Relaxed structures: amorphous Fe70B16Si8Ta6

A learned potential made each cell by melting and quenching, and DFT then relaxed it at 0 K.

A cell of the glass, with its volume free (16 B, 70 Fe, 8 Si and 6 Ta atoms), relaxed in r2SCAN:
100
Lattice="10.4046 0 0 0 10.4046 0 0 0 10.4046" pbc="T T T"
Fe 9.374 2.939 0.094
Fe 7.182 4.078 0.241
Fe 6.165 6.425 0.18
Fe 3.94 7.376 0.344
Fe 4.666 4.474 0.406
Fe 0.542 4.625 0.379
B 5.977 8.653 0.471
B 0.335 1.511 0.766
Ta 2.916 2.32 0.775
Fe 8.757 5.775 0.808
Fe 7.492 1.81 1.062
Fe 0.243 7.117 1.053
Fe 2.13 8.676 1.092
Fe 9.922 9.57 1.115
Fe 2.57 5.124 1.442
Fe 7.532 9.844 1.495
B 5.781 3.157 1.596
B 3.141 0.04 1.727
Fe 7.359 7.519 1.982
Ta 5.272 0.942 2.213
Si 4.701 6.125 2.206
Fe 1.192 0.402 2.267
Fe 4.739 8.68 2.278
Fe 8.998 3.868 2.407
Fe 6.642 5.008 2.382
Fe 9.441 1.573 2.505
Fe 1.048 3.024 2.498
Fe 2.706 7.085 2.842
Fe 4.133 3.707 2.915
B 8.416 5.82 2.862
B 7.551 0.832 3.011
Si 0.595 8.44 3.024
Ta 0.425 5.614 3.232
Fe 3.015 1.511 3.368
Fe 6.928 2.889 3.389
Fe 2.702 9.411 3.646
Fe 9.175 9.867 3.591
Fe 6.65 9.306 3.755
Fe 8.897 7.417 3.943
Fe 6.19 6.893 4.109
B 6.383 1.011 4.232
B 4.37 8.201 4.441
Fe 0.792 0.874 4.574
Si 2.337 3.366 4.605
Si 5.69 4.591 4.615
Fe 10.263 3.313 4.654
Fe 4.63 10.238 4.734
Fe 4.907 2.33 4.84
Fe 8.216 4.901 4.759
Fe 8.377 1.703 4.927
Si 1.706 7.223 4.995
Fe 0.245 8.981 5.43
B 7.63 6.769 5.663
Fe 8.082 8.759 5.675
Fe 3.056 1.256 5.936
Fe 1.465 5.148 5.889
Fe 5.732 8.252 6.035
Fe 6.44 0.415 6.109
B 10.36 1.751 6.094
Fe 9.772 6.573 6.129
Fe 2.941 9.006 6.098
Fe 6.918 3.286 6.257
B 9.874 4.448 6.288
Fe 3.674 6.706 6.42
Fe 9.196 0.208 6.488
Fe 5.97 5.834 6.553
Ta 3.921 3.955 6.732
Fe 1.438 2.891 6.826
B 7.719 1.5 7.142
Fe 1.325 7.488 7.406
Fe 4.46 10.176 7.447
Ta 1.18 0.15 7.547
Fe 9.379 2.62 7.541
Fe 8.301 4.899 7.62
Fe 7.731 7.249 7.636
Fe 5.467 1.936 7.734
B 2.351 5.582 7.737
Fe 9.611 8.684 7.727
Si 7.477 9.603 7.855
Fe 0.415 4.738 8.147
Fe 3.155 1.648 8.497
Fe 6.069 4.152 8.526
B 6.336 6.085 8.524
Fe 4.203 5.768 8.749
Ta 5.421 8.182 8.666
Fe 2.885 8.782 8.815
Si 7.562 2.342 9.045
B 4.281 3.361 9.008
Fe 9.77 6.582 9.049
Fe 2.441 4.086 9.22
Fe 0.862 2.333 9.251
Fe 9.329 0.432 9.427
B 7.808 5.982 9.404
Si 0.57 8.647 9.564
Fe 1.848 6.512 9.675
Fe 6.542 0.09 9.79
Fe 8.164 8.313 10.009
Fe 1.681 0.252 10.207
Fe 5.424 2.144 10.184
Fe 4.214 10.09 10.374

A cell of the glass, with its volume free (16 B, 70 Fe, 8 Si and 6 Ta atoms), relaxed in r2SCAN:
100
Lattice="10.3619 0 0 0 10.3619 0 0 0 10.3619" pbc="T T T"
Si 0.274 2.614 0.188
Fe 4.807 4.131 0.173
Fe 10.097 0.126 0.289
Fe 8.828 3.984 0.468
B 5.918 0.85 0.886
B 2.699 4.802 0.915
Fe 1.888 6.649 0.888
Fe 6.862 5.233 1.087
B 7.732 7.087 1.075
Fe 1.718 9.408 1.06
Fe 6.795 2.768 1.186
B 9.892 8.706 1.318
Fe 4.383 2.047 1.491
Fe 4.483 6.016 1.514
Fe 9.539 6.315 1.518
Fe 6.053 8.035 1.517
Fe 7.614 10.246 1.672
Fe 9.217 1.874 1.833
Fe 1.606 1.484 1.917
Fe 0.749 4.164 1.927
Si 3.282 7.984 2.049
Fe 4.697 9.826 2.073
Fe 3.149 3.709 2.521
Fe 0.869 7.692 2.603
B 3.45 0.817 2.834
Fe 8.572 4.289 2.812
Fe 10.248 10.202 2.792
Fe 8.575 8.311 2.956
Fe 6.036 1.269 3.093
B 7.66 2.509 3.072
Fe 7.014 6.483 3.133
Ta 5.7 4.126 3.364
Fe 2.698 5.871 3.358
B 4.255 2.26 3.612
Fe 4.722 7.522 3.737
Si 6.482 9.224 3.738
Fe 2.31 9.531 3.671
Fe 10.349 5.835 3.929
Fe 9.923 2.405 4.03
Fe 8.247 0.684 4.051
Si 1.367 3.868 4.162
Fe 2.364 1.613 4.303
Si 0.051 8.435 4.544
Fe 4.426 0.146 4.662
Si 7.891 5.159 4.872
Fe 0.31 0.315 5.127
Fe 7.543 2.782 5.078
Fe 3.519 3.755 5.068
Fe 2.066 7.481 5.118
Fe 5.247 2.223 5.438
Fe 4.062 6.02 5.59
Ta 6.481 7.165 5.677
B 6.79 0.785 5.904
Fe 9.294 6.821 5.871
Si 4.181 8.47 5.872
Ta 8.403 9.342 5.868
Fe 9.757 4.206 5.953
Fe 1.58 5.324 5.994
B 6.091 9.479 6.098
B 3.418 1.604 6.191
Fe 6.063 4.368 6.282
Fe 2.446 10.023 6.299
Ta 1.241 2.402 6.374
Fe 8.974 1.588 6.715
B 7.994 3.585 7.019
Fe 0.498 8.405 6.972
B 0.613 0.227 7.172
Fe 4.859 0.43 7.208
B 3.134 5.421 7.308
Fe 7.869 5.584 7.395
Fe 6.627 2.207 7.466
Fe 2.899 7.509 7.592
Ta 4.143 3.309 7.747
Fe 5.085 5.895 7.913
Fe 0.138 6.086 7.872
Fe 5.538 8.312 7.924
Fe 7.129 10.242 7.946
Fe 8.343 7.809 7.975
Fe 2.771 1.173 8.274
Si 1.605 4.014 8.258
B 3.69 9.448 8.306
Fe 9.497 3.761 8.433
Fe 9.453 9.874 8.375
Fe 0.401 1.542 8.638
Fe 1.633 9.471 8.895
Fe 6.84 4.072 9.071
B 1.769 7.223 9.269
Fe 3.083 5.553 9.372
Fe 5.35 1.862 9.477
Ta 8.149 1.517 9.653
Fe 8.587 6.046 9.655
Fe 6.211 6.838 9.761
Fe 10.331 7.878 9.815
Fe 3.797 7.914 9.927
Fe 5.865 9.646 9.931
Fe 0.623 5.099 10.076
B 1.659 0.903 10.187
Fe 8.101 8.763 10.229
Fe 3.649 0.216 10.319
Fe 2.672 2.865 10.278

A cell of the glass, with its volume free (16 B, 70 Fe, 8 Si and 6 Ta atoms), relaxed in r2SCAN:
100
Lattice="10.3779 0 0 0 10.3779 0 0 0 10.3779" pbc="T T T"
Fe 0.886 2.983 0.049
B 1.365 0.981 0.203
Fe 5.06 1.684 0.276
Si 8.169 6.538 0.253
B 5.465 10.07 0.301
Fe 8.242 8.947 0.476
Fe 10.047 5.033 0.661
Fe 8.911 2.778 0.76
Fe 5.955 5.698 0.818
Fe 4.951 8.145 0.84
Fe 6.607 3.41 1.005
Fe 4.129 3.996 1.045
Fe 7.215 0.929 1.087
Fe 9.851 0.476 1.184
B 10.268 8.804 1.361
B 4.303 0.069 1.696
Fe 1.597 9.967 1.739
Fe 3.715 6.296 1.803
Fe 1.286 7.015 1.782
Fe 3.045 1.854 2.116
Fe 1.623 4.356 2.165
Fe 9.305 7.193 2.193
Si 0.783 2.135 2.324
Fe 8.239 5.035 2.318
Fe 6.06 9.581 2.411
B 8.599 1.246 2.504
Fe 6.893 7.322 2.481
Fe 5.343 2.008 2.637
Fe 3.288 8.679 2.666
B 0.12 5.555 2.799
Fe 8.482 9.531 2.779
Fe 7.685 2.899 3.112
Fe 6.011 4.905 3.151
Ta 3.681 4.208 3.635
Fe 9.909 3.668 3.715
Ta 0.415 8.659 3.784
Fe 1.984 0.504 3.944
Fe 2.296 6.626 3.864
Fe 7.143 0.822 4.003
Fe 9.975 1.111 3.952
Fe 4.834 7.373 4.146
B 8.495 7.947 4.071
Fe 4.445 10.372 4.068
B 1.055 5.01 4.343
B 3.763 1.97 4.366
Fe 9.587 6.158 4.496
Fe 1.735 2.927 4.673
Fe 5.877 2.757 4.809
Fe 6.692 8.911 4.789
Fe 7.128 6.556 4.873
Fe 7.775 4.318 5.108
Si 2.849 8.762 5.112
Fe 8.805 10.029 5.278
Si 5.285 5.102 5.567
B 4.771 1.273 5.753
Fe 2.545 5.153 5.863
Fe 1.093 7.155 5.97
Fe 8.44 2.279 6.094
Fe 3.894 3.121 6.116
Fe 0.706 9.74 6.081
Fe 2.724 0.88 6.176
Fe 0.402 1.727 6.196
Fe 10.367 4.393 6.186
Fe 8.895 7.812 6.206
B 8.697 5.736 6.296
Fe 4.687 9.64 6.46
Fe 6.676 0.713 6.553
Fe 3.924 7.024 6.566
B 7.614 9.314 6.928
Fe 6.162 7.962 7.014
Fe 6.304 3.326 7.122
B 8.372 4.184 7.222
Fe 6.881 5.715 7.315
Ta 1.975 3.415 7.721
Fe 4.214 4.822 7.746
Ta 9.266 0.231 7.818
Ta 2.51 9.043 7.809
Si 0.157 8.082 7.896
Ta 4.458 1.356 8.137
Fe 1.811 6.191 8.108
Fe 9.501 5.832 8.23
Fe 1.483 1.042 8.446
Fe 9.695 3.07 8.44
Fe 8.314 8.043 8.593
Si 4.767 8.923 8.918
Fe 6.851 10.063 8.933
Fe 7.28 2.097 8.975
B 0.583 4.682 9.143
Fe 6.299 7.067 9.263
Si 5.493 3.84 9.368
Fe 4.057 6.446 9.43
Fe 7.825 4.495 9.456
B 10.145 1.343 9.701
Fe 0.538 9.568 9.761
B 8.553 0.59 9.965
Si 2.983 2.358 9.979
Fe 0.078 7.224 10.101
Fe 3.208 10.324 10.321
Fe 2.149 5.301 10.354
Fe 2.505 7.995 10.369
